Relaxed surfaces of MnTiBa4O8 (Cmmm)

Miller indices refer to the conventional cell with roughly a = 5.6 Å, b = 13.2 Å, c = 5.6 Å. A slab's termination, or an adsorbate's site, needn't be the most stable one. Unless it was free, the lattice is the bulk crystal's, which may come from another functional.

A (010) slab with H added as an adsorbate (16 Ba, 1 H, 4 Mn, 32 O and 4 Ti atoms, net moment 1 μB), relaxed in r2SCAN+U with the first 20 atoms held:
57
Lattice="7.9266 0 0 0.0018 7.9266 0 0 0 26.3857" pbc="T T F"
Ba 3.959 0.003 6.702
Ba 7.921 0.002 6.704
O 1.971 1.98 6.709
O 5.936 1.983 6.675
Ba 3.958 3.965 6.705
Ba 7.924 3.966 6.703
O 1.975 5.943 6.675
O 5.937 5.948 6.71
O 1.972 0.026 8.604
O 0.017 1.981 8.604
Mn 1.977 1.986 8.607
O 3.921 1.982 8.602
Ti 5.944 1.984 8.601
O 1.974 3.929 8.603
O 5.936 3.996 8.603
O 3.984 5.947 8.604
Mn 5.94 5.947 8.606
O 7.888 5.948 8.603
Ti 1.978 5.953 8.601
O 5.94 7.899 8.603
Ba 3.957 0.003 10.526
Ba 7.921 3.967 10.507
Ba 7.919 0.001 10.558
O 1.975 1.98 10.558
O 5.933 1.982 10.58
Ba 3.956 3.965 10.558
O 1.975 5.946 10.579
O 5.937 5.949 10.558
O 7.923 3.969 13.202
O 3.956 0.003 13.284
O 3.957 3.966 13.348
O 7.92 0.003 13.373
Ba 2.021 1.93 13.366
Ba 5.892 1.926 13.377
Ba 2.023 6.007 13.377
Ba 5.891 6.004 13.367
Ti 7.918 3.967 15.01
O 2.005 0.003 15.323
O 5.908 0.001 15.322
Mn 7.919 0.003 15.345
O 3.956 2.016 15.31
O 1.996 3.966 15.305
Mn 3.954 3.968 15.308
O 5.929 3.967 15.304
O 3.959 5.913 15.31
Ti 3.955 0.007 15.367
O 0.001 2.164 15.458
O 7.925 5.769 15.462
Ba 1.969 1.983 17.225
Ba 5.94 1.98 17.231
O 3.958 3.966 17.188
Ba 1.974 5.954 17.232
Ba 5.942 5.951 17.225
O 3.956 0.003 17.277
O 7.919 0.004 17.253
O 7.922 3.968 18.18
H 7.925 3.965 19.143

A (010) slab with H added as an adsorbate (16 Ba, 1 H, 4 Mn, 32 O and 4 Ti atoms, net moment 1 μB), relaxed in r2SCAN+U with the first 20 atoms held:
57
Lattice="7.9266 0 0 0.0018 7.9266 0 0 0 26.3857" pbc="T T F"
Ba 3.959 0.003 6.702
Ba 7.921 0.002 6.704
O 1.971 1.98 6.709
O 5.936 1.983 6.675
Ba 3.958 3.965 6.705
Ba 7.924 3.966 6.703
O 1.975 5.943 6.675
O 5.937 5.948 6.71
O 1.972 0.026 8.604
O 0.017 1.981 8.604
Mn 1.977 1.986 8.607
O 3.921 1.982 8.602
Ti 5.944 1.984 8.601
O 1.974 3.929 8.603
O 5.936 3.996 8.603
O 3.984 5.947 8.604
Mn 5.94 5.947 8.606
O 7.888 5.948 8.603
Ti 1.978 5.953 8.601
O 5.94 7.899 8.603
Ba 3.957 0.003 10.537
Ba 7.918 0.001 10.545
Ba 3.956 3.965 10.527
Ba 7.921 3.966 10.537
O 1.963 1.972 10.559
O 5.947 1.971 10.581
O 1.961 5.956 10.581
O 5.949 5.957 10.559
O 3.956 3.967 13.125
O 3.957 0.004 13.37
O 7.92 0.004 13.374
Ba 1.973 1.982 13.352
Ba 5.936 1.984 13.372
O 7.92 3.967 13.37
Ba 1.975 5.946 13.371
Ba 5.941 5.949 13.353
Mn 3.957 3.965 15.149
O 1.944 0.004 15.329
Ti 3.952 0 15.339
O 5.971 0.002 15.329
Mn 7.917 0.001 15.313
O 7.92 1.955 15.329
Ti 7.921 3.962 15.339
O 7.92 5.982 15.329
O 3.954 2.031 15.38
O 2.02 3.965 15.38
O 5.892 3.968 15.379
O 3.958 5.904 15.38
O 7.92 0.003 17.235
Ba 1.957 1.966 17.248
Ba 5.949 1.97 17.245
Ba 1.96 5.96 17.246
Ba 5.957 5.965 17.247
O 3.957 0.004 17.26
O 7.919 3.968 17.26
O 3.955 3.965 18.242
H 3.955 3.967 19.206

A (010) slab (16 Ba, 4 Mn, 32 O and 4 Ti atoms), relaxed in r2SCAN+U with the first 20 atoms held:
56
Lattice="7.9266 0 0 0.0018 7.9266 0 0 0 26.3857" pbc="T T F"
Ba 3.959 0.003 6.702
Ba 7.921 0.002 6.704
O 1.971 1.98 6.709
O 5.936 1.983 6.675
Ba 3.958 3.965 6.705
Ba 7.924 3.966 6.703
O 1.975 5.943 6.675
O 5.937 5.948 6.71
O 1.972 0.026 8.604
O 0.017 1.981 8.604
Mn 1.977 1.986 8.607
O 3.921 1.982 8.602
Ti 5.944 1.984 8.601
O 1.974 3.929 8.603
O 5.936 3.996 8.603
O 3.984 5.947 8.604
Mn 5.94 5.947 8.606
O 7.888 5.948 8.603
Ti 1.978 5.953 8.601
O 5.94 7.899 8.603
Ba 3.957 0.003 10.535
Ba 7.919 0.002 10.55
Ba 3.956 3.965 10.547
Ba 7.921 3.966 10.535
O 1.974 1.983 10.554
O 5.933 1.985 10.575
O 1.975 5.942 10.575
O 5.937 5.946 10.553
O 3.957 0.004 13.311
O 7.92 0.003 13.329
Ba 1.975 1.984 13.338
O 3.957 3.966 13.335
O 7.921 3.967 13.311
Ba 5.939 5.947 13.338
Ba 5.937 1.984 13.351
Ba 1.975 5.946 13.351
O 1.945 0.002 15.282
Ti 3.954 0.001 15.285
O 5.968 0.003 15.282
Mn 7.918 0.002 15.279
O 3.955 2.015 15.284
O 7.92 1.955 15.282
O 2.006 3.964 15.284
Mn 3.956 3.965 15.281
O 5.91 3.968 15.284
Ti 7.918 3.964 15.285
O 3.959 5.919 15.284
O 7.921 5.978 15.282
O 3.957 0.004 17.212
O 7.919 0.003 17.177
Ba 1.974 1.984 17.182
Ba 5.937 1.983 17.183
O 3.957 3.966 17.178
O 7.921 3.967 17.212
Ba 1.975 5.946 17.183
Ba 5.939 5.947 17.182
